Relaxed structures: Fm-3m Al(111) on Pbcn Rh2O3(001)

11 cells of Al(111) on 2 of Rh2O3(001), with [2-31] along [100]; the film is strained by +3.4% and −3.7% in the plane and +0.5% along its normal. The learned potential PET-MAD placed the film on the substrate, for up to three pairs of terminations. DFT then relaxed up to 6 Å on each side of the interface, with the rest of the substrate held and the rest of the film rigid, and the same atoms of each slab alone.

The interface (Al66O108Rh72), relaxed in r2SCAN+rVV10:
246
Lattice="0 7.2436 0 -10.3537 0 0 0 0 50.4" pbc="T T F"
O -10.059 3.903 6.876
O -4.882 3.903 6.876
O -9.825 1.119 7.535
O -4.648 1.119 7.535
O -7.264 2.558 7.496
O -2.087 2.558 7.496
Rh -6.465 4.372 7.898
Rh -1.288 4.372 7.898
Rh -9.012 6.564 8.007
Rh -3.835 6.564 8.007
Rh -6.495 0.841 8.178
Rh -1.318 0.841 8.178
Rh -9.08 2.889 8.17
Rh -3.903 2.889 8.17
O -5.769 6.177 8.612
O -0.592 6.177 8.612
O -8.323 4.759 8.705
O -3.146 4.759 8.705
O -7.989 0.088 9.402
O -2.812 0.088 9.402
O -5.462 3.621 9.417
O -0.285 3.621 9.417
O -5.727 1.097 10.184
O -0.55 1.097 10.184
O -8.327 2.533 10.161
O -3.15 2.533 10.161
Rh -9.061 4.394 10.581
Rh -3.885 4.394 10.581
Rh -6.464 6.485 10.568
Rh -1.288 6.485 10.568
Rh -9.062 0.787 10.924
Rh -3.885 0.787 10.924
Rh -6.488 2.85 10.923
Rh -1.311 2.85 10.923
O -7.215 4.718 11.354
O -2.038 4.718 11.354
O -9.799 6.152 11.353
O -4.622 6.152 11.353
O -7.502 0 12.1
O -2.325 0 12.1
O -10.1 3.622 12.104
O -4.923 3.622 12.104
O -9.805 1.097 12.831
O -4.628 1.097 12.831
O -7.216 2.525 12.831
O -2.039 2.525 12.831
Rh -6.472 4.395 13.278
Rh -1.295 4.395 13.278
Rh -9.061 6.47 13.278
Rh -3.884 6.47 13.278
Rh -6.47 0.773 13.605
Rh -1.293 0.773 13.605
Rh -9.058 2.849 13.605
Rh -3.881 2.849 13.605
O -8.314 4.718 14.052
O -3.137 4.718 14.052
O -5.726 6.147 14.052
O -0.549 6.147 14.052
O -8.027 0 14.787
O -2.85 0 14.787
O -5.439 3.622 14.787
O -0.262 3.622 14.787
O -5.726 1.097 15.521
O -0.549 1.097 15.521
O -8.314 2.525 15.521
O -3.137 2.525 15.521
Rh -9.058 4.395 15.968
Rh -3.881 4.395 15.968
Rh -6.47 6.47 15.968
Rh -1.293 6.47 15.968
Rh -9.061 0.773 16.295
Rh -3.884 0.773 16.295
Rh -6.472 2.849 16.295
Rh -1.295 2.849 16.295
O -7.216 4.718 16.742
O -2.039 4.718 16.742
O -9.805 6.147 16.742
O -4.628 6.147 16.742
O -7.503 0 17.477
O -2.327 0 17.477
O -10.092 3.622 17.477
O -4.915 3.622 17.477
O -9.805 1.097 18.211
O -4.628 1.097 18.211
O -7.216 2.525 18.211
O -2.039 2.525 18.211
Rh -6.472 4.395 18.658
Rh -1.295 4.395 18.658
Rh -9.061 6.47 18.658
Rh -3.884 6.47 18.658
Rh -6.47 0.773 18.985
Rh -1.293 0.773 18.985
Rh -9.058 2.849 18.985
Rh -3.881 2.849 18.985
O -8.314 4.718 19.432
O -3.137 4.718 19.432
O -5.726 6.147 19.432
O -0.549 6.147 19.432
O -8.027 0 20.167
O -2.85 0 20.167
O -5.439 3.622 20.167
O -0.262 3.622 20.167
O -5.726 1.097 20.901
O -0.549 1.097 20.901
O -8.314 2.525 20.901
O -3.137 2.525 20.901
Rh -9.058 4.395 21.348
Rh -3.881 4.395 21.348
Rh -6.47 6.47 21.348
Rh -1.293 6.47 21.348
Rh -9.061 0.773 21.675
Rh -3.884 0.773 21.675
Rh -6.472 2.849 21.675
Rh -1.295 2.849 21.675
O -7.216 4.718 22.122
O -2.039 4.718 22.122
O -9.805 6.147 22.122
O -4.628 6.147 22.122
O -7.503 0 22.857
O -2.327 0 22.857
O -10.092 3.622 22.857
O -4.915 3.622 22.857
O -9.805 1.097 23.591
O -4.628 1.097 23.591
O -7.216 2.525 23.591
O -2.039 2.525 23.591
Rh -6.472 4.395 24.038
Rh -1.295 4.395 24.038
Rh -9.061 6.47 24.038
Rh -3.884 6.47 24.038
Rh -6.47 0.773 24.366
Rh -1.293 0.773 24.366
Rh -9.058 2.849 24.366
Rh -3.881 2.849 24.366
O -8.314 4.718 24.812
O -3.137 4.718 24.812
O -5.726 6.147 24.812
O -0.549 6.147 24.812
O -8.024 0.017 25.535
O -5.397 3.631 25.5
O -0.274 3.61 25.569
O -2.87 7.24 25.559
O -5.71 1.136 26.289
O -0.558 1.073 26.266
O -8.321 2.515 26.28
O -3.148 2.5 26.29
Rh -9.072 4.393 26.727
Rh -3.87 4.401 26.728
Rh -6.451 6.537 26.712
Rh -1.287 6.454 26.719
Rh -6.452 2.911 26.986
Rh -9.063 0.726 27.056
Rh -3.89 0.698 27.124
Rh -1.317 2.804 27.053
O -7.157 4.792 27.354
O -9.814 6.123 27.435
O -2.032 4.678 27.518
O -4.652 6.135 27.489
O -4.914 3.661 28.216
O -2.371 7.161 28.173
O -7.518 0.081 28.309
O -10.15 3.575 28.3
O -7.205 2.865 28.825
O -9.865 0.983 28.917
O -2.119 2.458 29.009
O -4.675 0.943 29.106
Rh -6.383 4.749 29.178
Rh -1.355 4.266 29.401
Rh -9.114 6.514 29.564
Rh -8.965 2.546 29.656
Rh -1.468 0.678 29.835
Rh -6.615 1.379 29.87
Rh -4.033 2.599 29.896
Rh -3.869 6.546 29.939
O -0.607 6.047 30.213
O -3.108 4.599 30.598
O -8.487 4.682 30.581
O -0.639 3.548 31.226
O -5.989 4.523 31.251
O -6.835 7.076 31.361
Al -8.349 0.974 31.657
Al -7.433 5.486 31.846
Al -5.202 0.331 31.921
Al -0.81 1.838 31.948
Al -6.223 2.831 31.879
Al -9.279 3.704 31.932
Al -4.399 5.041 31.915
Al -10.318 6.498 31.899
Al -2.614 7.169 32.001
Al -1.858 4.533 32.139
Al -3.556 2.371 32.278
Al -6.739 1.503 34.234
Al -9.548 2.154 34.195
Al -7.679 4.133 34.197
Al -8.609 6.787 34.209
Al -1.057 0.212 34.312
Al -3.897 0.827 34.344
Al -1.971 2.844 34.337
Al -4.861 3.498 34.314
Al -0.103 4.832 34.257
Al -2.994 5.488 34.304
Al -5.773 6.113 34.305
Al -9.865 0.558 36.564
Al -2.335 1.217 36.564
Al -5.159 1.875 36.564
Al -7.982 2.534 36.564
Al -0.452 3.192 36.564
Al -3.276 3.851 36.564
Al -6.1 4.509 36.564
Al -8.924 5.168 36.564
Al -1.394 5.826 36.564
Al -4.217 6.485 36.564
Al -7.041 7.143 36.564
Al -5.472 0.339 38.872
Al -8.296 0.997 38.872
Al -0.766 1.656 38.872
Al -3.59 2.314 38.872
Al -6.414 2.973 38.872
Al -9.237 3.631 38.872
Al -1.707 4.29 38.872
Al -4.531 4.948 38.872
Al -7.355 5.607 38.872
Al -10.179 6.265 38.872
Al -2.649 6.924 38.872
Al -1.066 0.078 41.171
Al -3.89 0.736 41.171
Al -6.714 1.395 41.171
Al -9.537 2.053 41.171
Al -2.007 2.712 41.171
Al -4.831 3.37 41.171
Al -7.655 4.029 41.171
Al -0.125 4.687 41.171
Al -2.949 5.346 41.171
Al -5.772 6.004 41.171
Al -8.596 6.663 41.171
Al -9.841 0.501 43.495
Al -2.311 1.16 43.495
Al -5.135 1.819 43.495
Al -7.959 2.477 43.495
Al -0.429 3.136 43.495
Al -3.252 3.794 43.495
Al -6.076 4.453 43.495
Al -8.9 5.111 43.495
Al -1.37 5.77 43.495
Al -4.194 6.428 43.495
Al -7.017 7.087 43.495

The strained slab of Fm-3m Al(111) alone (Al66), relaxed in r2SCAN+rVV10:
66
Lattice="0 7.2436 0 -10.3537 0 0 0 0 25.6" pbc="T T F"
Al -5.507 0.533 7.053
Al -8.331 1.191 7.052
Al -0.801 1.849 7.052
Al -3.624 2.508 7.052
Al -6.448 3.166 7.053
Al -9.272 3.825 7.053
Al -1.742 4.484 7.052
Al -4.566 5.142 7.053
Al -7.39 5.801 7.053
Al -10.213 6.459 7.053
Al -2.683 7.118 7.053
Al -1.086 0.263 9.369
Al -3.91 0.921 9.369
Al -6.734 1.58 9.369
Al -9.558 2.238 9.369
Al -2.028 2.897 9.369
Al -4.851 3.555 9.369
Al -7.675 4.214 9.369
Al -0.145 4.872 9.369
Al -2.969 5.531 9.369
Al -5.793 6.189 9.369
Al -8.616 6.848 9.369
Al -9.871 0.657 11.645
Al -2.341 1.316 11.645
Al -5.165 1.974 11.645
Al -7.988 2.633 11.645
Al -0.458 3.291 11.645
Al -3.282 3.95 11.645
Al -6.106 4.608 11.645
Al -8.93 5.267 11.645
Al -1.4 5.925 11.645
Al -4.223 6.584 11.645
Al -7.047 7.242 11.645
Al -5.478 0.438 13.954
Al -8.302 1.096 13.954
Al -0.772 1.755 13.954
Al -3.596 2.413 13.954
Al -6.42 3.072 13.954
Al -9.243 3.73 13.954
Al -1.713 4.389 13.954
Al -4.537 5.047 13.954
Al -7.361 5.706 13.954
Al -10.185 6.364 13.954
Al -2.655 7.023 13.954
Al -1.072 0.177 16.252
Al -3.896 0.835 16.252
Al -6.72 1.494 16.252
Al -9.543 2.152 16.252
Al -2.014 2.811 16.252
Al -4.837 3.47 16.252
Al -7.661 4.128 16.252
Al -0.131 4.787 16.252
Al -2.955 5.445 16.252
Al -5.779 6.104 16.252
Al -8.602 6.762 16.252
Al -9.847 0.601 18.576
Al -2.317 1.259 18.576
Al -5.141 1.918 18.576
Al -7.965 2.576 18.576
Al -0.435 3.235 18.576
Al -3.259 3.893 18.576
Al -6.082 4.552 18.576
Al -8.906 5.21 18.576
Al -1.376 5.869 18.576
Al -4.2 6.527 18.576
Al -7.024 7.186 18.576
